Relaxed structures: C2/c Ta2O5(100) on P63/mmc MoSe2(0001)

2 cells of Ta2O5(100) on 6 of MoSe2(0001), with [001] along [1-100]; the film is strained by +4.0% and +2.6% in the plane and −1.8% along its normal. The learned potential PET-MAD placed the film on the substrate, for up to three pairs of terminations. DFT then relaxed up to 6 Å on each side of the interface, with the rest of the substrate held and the rest of the film rigid, and the same atoms of each slab alone.

The strained slab of C2/c Ta2O5(100) alone (60 O and 24 Ta atoms), relaxed in r2SCAN+rVV10:
84
Lattice="0 5.733 0 -9.9299 0 0 0 0 30.24" pbc="T T F"
O -9.452 0.421 6.529
O -4.486 0.42 6.528
O -9.431 3.287 6.528
O -4.465 3.287 6.529
O -6.971 0.399 7.209
O -2.006 0.398 7.209
Ta -8.299 1.848 7.21
Ta -3.334 1.848 7.21
O -6.947 3.266 7.208
O -1.981 3.265 7.207
Ta -5.617 4.715 7.211
Ta -0.652 4.714 7.211
O -8.829 1.884 9.018
O -3.864 1.883 9.018
O -5.085 4.749 9.018
O -0.12 4.749 9.018
O -6.719 0.868 10.385
O -1.754 0.868 10.385
O -7.192 3.734 10.386
O -2.227 3.734 10.386
Ta -8.171 2.243 10.767
Ta -3.206 2.243 10.767
Ta -5.74 5.111 10.768
Ta -0.775 5.111 10.768
O -9.121 0.336 11.516
O -4.156 0.336 11.516
O -9.755 3.201 11.516
O -4.79 3.201 11.516
O -7.277 2.051 12.639
O -2.312 2.051 12.639
O -6.631 4.92 12.638
O -1.666 4.92 12.638
Ta -8.224 0.146 13.389
Ta -3.259 0.146 13.389
Ta -5.685 3.01 13.386
Ta -0.72 3.01 13.386
O -9.707 1.495 13.776
O -4.742 1.495 13.776
O -9.165 4.359 13.772
O -4.2 4.359 13.772
O -7.551 0.573 15.125
O -2.586 0.573 15.125
O -6.358 3.447 15.121
O -1.393 3.447 15.121
O -9.162 2.53 16.472
O -4.197 2.53 16.472
O -9.711 5.397 16.473
O -4.747 5.397 16.473
Ta -8.226 1.01 16.86
Ta -3.261 1.01 16.86
Ta -5.683 3.876 16.855
Ta -0.718 3.876 16.855
O -6.632 1.971 17.608
O -1.667 1.971 17.608
O -7.278 4.832 17.609
O -2.313 4.832 17.609
O -9.114 0.836 18.725
O -4.149 0.836 18.725
O -9.759 3.7 18.727
O -4.795 3.7 18.727
Ta -5.743 1.77 19.472
Ta -0.778 1.77 19.472
Ta -8.165 4.634 19.471
Ta -3.2 4.634 19.471
O -6.712 0.281 19.863
O -1.747 0.281 19.863
O -7.196 3.147 19.866
O -2.231 3.147 19.866
O -5.093 2.147 21.224
O -0.128 2.147 21.224
O -8.817 5.016 21.222
O -3.852 5.016 21.222
Ta -5.621 2.178 23.031
Ta -0.656 2.178 23.031
Ta -8.299 5.045 23.032
Ta -3.334 5.045 23.032
O -6.971 0.766 23.068
O -2.006 0.766 23.068
O -6.941 3.633 23.071
O -1.976 3.633 23.071
O -9.45 0.739 23.718
O -4.486 0.739 23.718
O -9.427 3.606 23.716
O -4.462 3.606 23.716
